Relaxed structures: R-3m Bi(0001) on P4/nmm CuMnAs(001)

5 cells of Bi(0001) on 6 of CuMnAs(001), with [10-10] along [100]; the film is strained by +0.2% and −3.6% in the plane and +2.7% along its normal. The learned potential PET-MAD placed the film on the substrate, for up to three pairs of terminations. DFT then relaxed up to 6 Å on each side of the interface, with the rest of the substrate held and the rest of the film rigid, and the same atoms of each slab alone.

The interface (As24Bi30Cu24Mn24), relaxed in r2SCAN+rVV10:
102
Lattice="-7.5535 0 0 -3.7767 -11.3303 0 0 0 38.4" pbc="T T F"
As -7.553 -7.553 7.605
As -3.777 -7.553 7.605
As -7.553 -3.777 7.605
As -3.777 -3.777 7.605
As -3.777 0 7.605
As 0 0 7.605
Mn -9.442 -9.442 8.08
Mn -5.665 -9.442 8.08
Mn -5.665 -5.665 8.08
Mn -1.888 -5.665 8.08
Mn -5.665 -1.888 8.08
Mn -1.888 -1.888 8.08
Mn -7.553 -7.553 10.089
Mn -3.777 -7.553 10.089
Mn -7.553 -3.777 10.089
Mn -3.777 -3.777 10.089
Mn -3.777 0 10.089
Mn 0 0 10.089
As -9.442 -9.442 10.564
As -5.665 -9.442 10.564
As -5.665 -5.665 10.564
As -1.888 -5.665 10.564
As -5.665 -1.888 10.564
As -1.888 -1.888 10.564
Cu -7.553 -9.442 12.219
Cu -3.777 -9.442 12.219
Cu -9.442 -7.553 12.219
Cu -5.665 -7.553 12.219
Cu -7.553 -5.665 12.219
Cu -3.777 -5.665 12.219
Cu -5.665 -3.777 12.219
Cu -1.888 -3.777 12.219
Cu -7.553 -1.888 12.219
Cu -3.777 -1.888 12.219
Cu -5.665 0 12.219
Cu -1.888 0 12.219
As -7.555 -7.553 13.896
As -3.769 -7.554 13.897
As -7.559 -3.777 13.897
As -3.766 -3.777 13.899
As -3.771 0.001 13.897
As -0.001 -0.002 13.895
Mn -5.661 -9.435 14.35
Mn -5.66 -5.661 14.332
Mn -5.66 -1.895 14.332
Mn -9.438 -9.45 14.351
Mn -9.44 -5.668 14.367
Mn -1.887 -1.885 14.366
Mn -7.539 -7.554 16.397
Mn -3.782 -7.556 16.399
Mn -7.534 -3.778 16.4
Mn -3.796 -3.778 16.406
Mn -7.539 -0.002 16.396
Mn -3.781 0 16.399
As -9.43 -9.453 16.838
As -5.651 -9.432 16.835
As -5.657 -5.653 16.804
As -5.656 -1.904 16.805
As -9.437 -5.665 16.868
As -1.882 -1.891 16.866
Cu -9.449 -11.314 18.394
Cu -3.762 -9.46 18.449
Cu -7.536 -9.426 18.447
Cu -9.439 -7.552 18.378
Cu -5.679 -7.571 18.398
Cu -7.537 -5.659 18.43
Cu -3.782 -5.679 18.432
Cu -1.902 -3.777 18.397
Cu -7.536 -1.895 18.433
Cu -3.781 -1.88 18.433
Cu -1.892 -0.005 18.376
Cu -5.689 -3.777 18.46
Bi -5.67 -5.91 20.601
Bi -5.674 -1.612 20.608
Bi -5.717 -10.47 20.853
Bi -9.503 -8.36 20.868
Bi -1.958 -3.751 20.988
Bi -8.305 -10.682 22.475
Bi -4.53 -8.162 22.489
Bi -8.205 -6.07 22.477
Bi -0.654 -1.434 22.475
Bi -4.525 -3.765 22.572
Bi -10.857 -10.534 24.896
Bi -7.084 -8.303 24.901
Bi -3.287 -6.014 24.882
Bi -7.088 -3.753 24.91
Bi -3.289 -1.493 24.885
Bi -5.861 -10.551 26.557
Bi -9.638 -8.285 26.557
Bi -5.861 -6.019 26.557
Bi -2.084 -3.753 26.557
Bi -5.861 -1.487 26.557
Bi -8.45 -10.537 29.148
Bi -4.673 -8.271 29.148
Bi -8.45 -6.005 29.148
Bi -4.673 -3.739 29.148
Bi -0.896 -1.473 29.148
Bi -11.003 -10.54 30.789
Bi -7.226 -8.274 30.789
Bi -3.449 -6.008 30.789
Bi -7.226 -3.742 30.789
Bi -3.449 -1.476 30.789

The strained slab of R-3m Bi(0001) alone (Bi30), relaxed in r2SCAN+rVV10:
30
Lattice="-7.5535 0 0 -3.7767 -11.3303 0 0 0 24" pbc="T T F"
Bi -5.704 -10.557 6.979
Bi -9.48 -8.29 6.979
Bi -5.704 -6.025 6.979
Bi -1.928 -3.759 6.979
Bi -5.704 -1.492 6.979
Bi -8.256 -10.556 8.626
Bi -4.479 -8.29 8.626
Bi -8.256 -6.023 8.626
Bi -4.48 -3.758 8.626
Bi -0.702 -1.492 8.625
Bi -10.845 -10.55 11.172
Bi -7.068 -8.284 11.172
Bi -3.292 -6.018 11.172
Bi -7.068 -3.751 11.172
Bi -3.292 -1.486 11.172
Bi -5.845 -10.55 12.81
Bi -9.622 -8.284 12.81
Bi -5.845 -6.018 12.81
Bi -2.068 -3.752 12.81
Bi -5.845 -1.486 12.81
Bi -8.434 -10.537 15.401
Bi -4.657 -8.271 15.401
Bi -8.434 -6.005 15.401
Bi -4.657 -3.738 15.401
Bi -0.88 -1.472 15.401
Bi -10.987 -10.539 17.042
Bi -7.21 -8.273 17.042
Bi -3.433 -6.007 17.042
Bi -7.21 -3.741 17.042
Bi -3.433 -1.475 17.042

The interface (As24Bi30Cu24Mn24), relaxed in r2SCAN+rVV10:
102
Lattice="-7.5535 0 0 -3.7767 -11.3303 0 0 0 38.4" pbc="T T F"
Cu -7.553 -9.442 7.467
Cu -3.777 -9.442 7.467
Cu -9.442 -7.553 7.467
Cu -5.665 -7.553 7.467
Cu -7.553 -5.665 7.467
Cu -3.777 -5.665 7.467
Cu -5.665 -3.777 7.467
Cu -1.888 -3.777 7.467
Cu -7.553 -1.888 7.467
Cu -3.777 -1.888 7.467
Cu -5.665 0 7.467
Cu -1.888 0 7.467
As -7.553 -7.553 9.123
As -3.777 -7.553 9.123
As -7.553 -3.777 9.123
As -3.777 -3.777 9.123
As -3.777 0 9.123
As 0 0 9.123
Mn -9.442 -9.442 9.597
Mn -5.665 -9.442 9.597
Mn -5.665 -5.665 9.597
Mn -1.888 -5.665 9.597
Mn -5.665 -1.888 9.597
Mn -1.888 -1.888 9.597
Mn -7.553 -7.553 11.607
Mn -3.777 -7.553 11.607
Mn -7.553 -3.777 11.607
Mn -3.777 -3.777 11.607
Mn -3.777 0 11.607
Mn 0 0 11.607
As -9.442 -9.442 12.081
As -5.665 -9.442 12.081
As -5.665 -5.665 12.081
As -1.888 -5.665 12.081
As -5.665 -1.888 12.081
As -1.888 -1.888 12.081
Cu -9.441 -11.329 13.734
Cu -7.548 -9.44 13.732
Cu -3.776 -9.443 13.736
Cu -9.439 -7.552 13.735
Cu -5.657 -7.554 13.737
Cu -7.549 -5.66 13.735
Cu -3.774 -5.67 13.736
Cu -5.662 -3.776 13.735
Cu -1.881 -3.777 13.736
Cu -7.552 -1.885 13.736
Cu -3.772 -1.891 13.732
Cu -1.879 -0.001 13.736
As -3.769 -7.559 15.381
As -7.544 -7.549 15.368
As -7.544 -3.77 15.38
As -3.768 -3.781 15.369
As -7.546 0.001 15.385
As -3.767 0 15.363
Mn -9.428 -9.441 15.86
Mn -5.658 -9.441 15.879
Mn -9.431 -5.668 15.869
Mn -5.654 -5.661 15.871
Mn -5.652 -1.885 15.859
Mn -1.881 -1.892 15.878
Mn -7.537 -11.328 17.922
Mn -7.536 -7.542 17.932
Mn -3.764 -3.786 17.934
Mn -3.766 -7.556 17.959
Mn -7.54 -3.777 17.956
Mn -7.542 -0.002 17.96
As -9.438 -9.441 18.337
As -9.423 -5.665 18.346
As -5.645 -5.664 18.349
As -5.664 -1.882 18.336
As -5.631 -9.449 18.364
As -1.855 -1.893 18.362
Bi -7.619 -9.027 20.955
Bi -3.801 -6.871 20.969
Bi -7.58 -4.478 20.971
Bi -3.842 -2.329 20.951
Bi -7.554 -0.009 20.976
Bi -2.57 -0.018 22.549
Bi -6.345 -6.766 22.602
Bi -2.57 -4.592 22.602
Bi -10.143 -9.098 22.663
Bi -6.364 -2.259 22.663
Bi -5.209 -9.077 25.088
Bi -8.986 -6.811 25.098
Bi -5.209 -4.546 25.095
Bi -1.433 -2.277 25.089
Bi -5.206 -0.013 25.105
Bi -7.759 -9.08 26.743
Bi -3.982 -6.814 26.743
Bi -7.759 -4.548 26.743
Bi -3.982 -2.282 26.743
Bi -0.206 -0.016 26.743
Bi -10.348 -9.066 29.334
Bi -6.572 -6.8 29.334
Bi -2.795 -4.534 29.334
Bi -6.572 -2.268 29.334
Bi -2.795 -0.002 29.334
Bi -5.348 -9.069 30.975
Bi -9.124 -6.803 30.975
Bi -5.348 -4.537 30.975
Bi -1.571 -2.271 30.975
Bi -5.348 -0.005 30.975
